Relaxed structures: P63/mmc Mo2GaC(0001) on Fm-3m HfO2(111)

4 cells of Mo2GaC(0001) on 3 of HfO2(111), with [2-1-10] along [1-21]; the film is strained by +1.3% and +1.3% in the plane and −1.7% along its normal. The learned potential PET-MAD placed the film on the substrate, for up to three pairs of terminations. DFT then relaxed up to 6 Å on each side of the interface, with the rest of the substrate held and the rest of the film rigid, and the same atoms of each slab alone.

The interface (8 C, 8 Ga, 21 Hf, 16 Mo and 42 O atoms), relaxed in r2SCAN+rVV10:
95
Lattice="0 6.1702 0 -5.3435 -3.0851 0 0 0 46.08" pbc="T T F"
O -5.342 -1.029 7.065
O -3.56 2.056 7.065
O -1.779 5.141 7.065
Hf -3.565 -0.006 7.863
Hf -1.784 3.079 7.863
Hf -0.003 6.164 7.863
O -5.343 1.027 8.596
O -1.78 1.027 8.596
O -3.561 4.112 8.596
O -3.562 -0.002 9.997
O -1.781 3.083 9.997
O 0 6.168 9.997
Hf -3.568 -2.059 10.739
Hf -1.787 1.026 10.739
Hf -0.006 4.111 10.739
O -3.563 2.055 11.467
O 0 2.055 11.467
O -1.782 5.14 11.467
O -3.562 -2.057 12.934
O -1.781 1.028 12.934
O 0 4.114 12.934
Hf -1.781 -1.028 13.662
Hf -3.562 2.057 13.662
Hf 0 2.057 13.662
O -3.562 0 14.389
O 0 0 14.389
O -1.781 3.085 14.389
O -1.781 -1.028 15.843
O -3.562 2.057 15.843
O 0 2.057 15.843
Hf -3.562 0 16.57
Hf 0 0 16.57
Hf -1.781 3.085 16.57
O -3.562 -2.057 17.297
O -1.781 1.028 17.297
O 0 4.114 17.297
O -3.562 0 18.752
O 0 0 18.752
O -1.781 3.085 18.752
Hf -3.562 -2.057 19.479
Hf -1.781 1.028 19.479
Hf 0 4.114 19.479
O -1.781 -1.028 20.206
O -3.562 2.057 20.206
O 0 2.057 20.206
O -1.711 1.062 21.666
O -3.56 4.038 21.664
O -0.072 4.154 21.671
Hf -5.297 -1.006 22.39
Hf -1.826 -0.999 22.386
Hf -3.566 2.006 22.39
O -3.564 0.002 22.821
O -5.331 -3.077 23.229
O -1.792 3.074 23.221
O -5.154 -0.898 24.608
O -1.968 -0.917 24.587
O -3.571 1.822 24.619
Hf -5.336 3.077 25.297
Hf -1.779 3.074 25.275
Hf -3.548 -0.018 25.557
O -3.553 3.792 26.145
O -1.482 1.191 26.153
O -0.333 4.295 26.174
Mo -0.99 1.475 28.241
Mo -3.595 3.208 28.24
Mo -0.794 4.604 28.246
Mo -3.576 0.014 28.441
C -0.011 0.008 29.399
C -2.717 1.632 29.367
C -0.065 3.025 29.364
C -2.601 4.629 29.364
Mo -1.795 3.095 30.546
Mo -4.486 -1.545 30.562
Mo -1.782 -0.004 30.56
Mo -4.468 1.568 30.564
Ga -3.573 0.013 32.607
Ga -0.902 1.556 32.607
Ga -3.573 3.098 32.607
Ga -0.902 4.641 32.607
Mo -4.467 -1.527 34.668
Mo -1.795 0.016 34.668
Mo -4.467 1.558 34.668
Mo -1.795 3.101 34.668
C -2.688 -1.527 35.827
C -0.016 0.016 35.827
C -2.688 1.558 35.827
C -0.016 3.101 35.827
Mo -3.575 0.016 36.969
Mo -0.903 1.559 36.969
Mo -3.575 3.101 36.969
Mo -0.903 4.644 36.969
Ga -4.465 -1.528 39.034
Ga -1.793 0.015 39.034
Ga -4.465 1.557 39.034
Ga -1.793 3.1 39.034

The strained slab of P63/mmc Mo2GaC(0001) alone (8 C, 8 Ga and 16 Mo atoms), relaxed in r2SCAN+rVV10:
32
Lattice="0 6.1702 0 -5.3435 -3.0851 0 0 0 24" pbc="T T F"
Mo -3.618 0.041 6.632
Mo -0.946 1.584 6.632
Mo -3.618 3.126 6.632
Mo -0.946 4.669 6.632
C -2.728 -1.503 7.708
C -0.056 0.04 7.708
C -2.728 1.582 7.708
C -0.056 3.125 7.708
Mo -4.513 -1.51 8.889
Mo -1.841 0.032 8.889
Mo -4.513 1.575 8.889
Mo -1.841 3.117 8.889
Ga -3.614 0.045 10.946
Ga -0.942 1.587 10.946
Ga -3.614 3.13 10.946
Ga -0.942 4.672 10.946
Mo -4.507 -1.495 13.008
Mo -1.836 0.047 13.008
Mo -4.507 1.59 13.008
Mo -1.836 3.132 13.008
C -2.728 -1.496 14.166
C -0.057 0.047 14.166
C -2.728 1.589 14.166
C -0.057 3.132 14.166
Mo -3.616 0.048 15.308
Mo -0.944 1.59 15.308
Mo -3.616 3.133 15.308
Mo -0.944 4.675 15.308
Ga -4.505 -1.497 17.374
Ga -1.834 0.046 17.374
Ga -4.505 1.588 17.374
Ga -1.834 3.131 17.374

The interface (8 C, 8 Ga, 21 Hf, 16 Mo and 42 O atoms), relaxed in r2SCAN+rVV10:
95
Lattice="0 6.1702 0 -5.3435 -3.0851 0 0 0 46.08" pbc="T T F"
O -5.342 -1.029 7.117
O -3.56 2.056 7.117
O -1.779 5.141 7.117
Hf -3.565 -0.006 7.915
Hf -1.784 3.079 7.915
Hf -0.003 6.164 7.915
O -5.343 1.027 8.648
O -1.78 1.027 8.648
O -3.561 4.112 8.648
O -3.562 -0.002 10.049
O -1.781 3.083 10.049
O 0 6.168 10.049
Hf -3.568 -2.059 10.791
Hf -1.787 1.026 10.791
Hf -0.006 4.111 10.791
O -3.563 2.055 11.519
O 0 2.055 11.519
O -1.782 5.14 11.519
O -3.562 -2.057 12.986
O -1.781 1.028 12.986
O 0 4.114 12.986
Hf -1.781 -1.028 13.714
Hf -3.562 2.057 13.714
Hf 0 2.057 13.714
O -3.562 0 14.441
O 0 0 14.441
O -1.781 3.085 14.441
O -1.781 -1.028 15.895
O -3.562 2.057 15.895
O 0 2.057 15.895
Hf -3.562 0 16.622
Hf 0 0 16.622
Hf -1.781 3.085 16.622
O -3.562 -2.057 17.349
O -1.781 1.028 17.349
O 0 4.114 17.349
O -3.562 0 18.804
O 0 0 18.804
O -1.781 3.085 18.804
Hf -3.562 -2.057 19.531
Hf -1.781 1.028 19.531
Hf 0 4.114 19.531
O -1.781 -1.028 20.258
O -3.562 2.057 20.258
O 0 2.057 20.258
O -1.706 0.997 21.727
O -3.56 4.091 21.666
O -0.056 4.157 21.786
Hf -1.847 -1.036 22.383
Hf -5.332 -1.019 22.53
Hf -3.611 2.038 22.455
O -3.519 -0.031 23.053
O -1.929 3.004 23.216
O -5.15 -2.928 23.386
O -1.684 5.171 24.503
O -5.319 -0.453 24.637
O -3.607 1.776 24.787
Hf -1.88 2.998 25.301
Hf -3.397 -0.192 25.36
Hf -5.303 2.814 25.544
O -3.655 4.047 25.724
O -1.457 1.067 26.293
O -0.938 4.298 26.613
Ga -3.934 -0.209 28.205
Ga -4.058 2.616 28.24
Ga -1.295 1.14 28.298
Ga -1.224 4.256 28.438
Mo -4.859 -1.893 30.34
Mo -2.164 -0.368 30.342
Mo -2.199 2.705 30.306
Mo -4.845 1.155 30.432
C -3.052 1.167 31.507
C -0.418 2.7 31.506
C -3.068 4.253 31.465
C -0.4 5.816 31.501
Mo -3.954 2.727 32.644
Mo -3.945 -0.391 32.659
Mo -1.298 1.172 32.662
Mo -1.302 4.249 32.659
Ga -4.848 -1.915 34.707
Ga -2.176 -0.372 34.707
Ga -4.848 1.17 34.707
Ga -2.176 2.713 34.707
Mo -3.958 -0.371 36.763
Mo -1.286 1.171 36.763
Mo -3.958 2.714 36.763
Mo -1.286 4.256 36.763
C -3.069 1.173 37.98
C -0.397 2.715 37.98
C -3.069 4.258 37.98
C -0.397 5.8 37.98
Mo -4.849 -1.914 39.026
Mo -2.177 -0.372 39.026
Mo -4.849 1.171 39.026
Mo -2.177 2.713 39.026

The strained slab of P63/mmc Mo2GaC(0001) alone (8 C, 8 Ga and 16 Mo atoms), relaxed in r2SCAN+rVV10:
32
Lattice="0 6.1702 0 -5.3435 -3.0851 0 0 0 24" pbc="T T F"
Ga -3.574 0.005 6.6
Ga -0.907 1.55 6.6
Ga -3.578 3.104 6.599
Ga -0.911 4.643 6.6
Mo -4.473 -1.533 8.7
Mo -1.801 0.009 8.7
Mo -4.473 1.552 8.694
Mo -1.801 3.095 8.697
C -2.696 -1.54 9.839
C -0.023 0.002 9.838
C -2.696 1.546 9.837
C -0.024 3.089 9.837
Mo -3.592 -0.004 10.989
Mo -0.919 1.538 10.989
Mo -3.591 3.08 10.988
Mo -0.918 4.622 10.988
Ga -4.477 -1.539 13.054
Ga -1.806 0.003 13.054
Ga -4.477 1.546 13.054
Ga -1.806 3.088 13.054
Mo -3.588 0.004 15.109
Mo -0.916 1.547 15.109
Mo -3.588 3.089 15.109
Mo -0.916 4.632 15.109
C -2.699 -1.537 16.326
C -0.027 0.005 16.326
C -2.699 1.548 16.326
C -0.027 3.09 16.326
Mo -4.478 -1.539 17.372
Mo -1.807 0.003 17.372
Mo -4.478 1.546 17.372
Mo -1.807 3.089 17.372
